Relaxed crystal structures

MnRh3GaSi (P3m1), relaxed in r2SCAN:
{"group": "P3m1", "cell": {"a": 4.208, "c": 5.214}, "sites": [["Mn", "1a", 0, 0, 0], ["Rh", "1b", "1/3", "2/3", 0.1948], ["Si", "1c", "2/3", "1/3", 0.3237], ["Rh", "1a", 0, 0, 0.4943], ["Ga", "1b", "1/3", "2/3", 0.6921], ["Rh", "1c", "2/3", "1/3", 0.8215]]}

MnRuRh2GaSi (P3m1), relaxed in r2SCAN:
{"group": "P3m1", "cell": {"a": 4.198, "c": 5.191}, "sites": [["Mn", "1a", 0, 0, 0], ["Ru", "1b", "1/3", "2/3", 0.1891], ["Si", "1c", "2/3", "1/3", 0.3133], ["Rh", "1a", 0, 0, 0.496], ["Ga", "1b", "1/3", "2/3", 0.689], ["Rh", "1c", "2/3", "1/3", 0.8207]]}
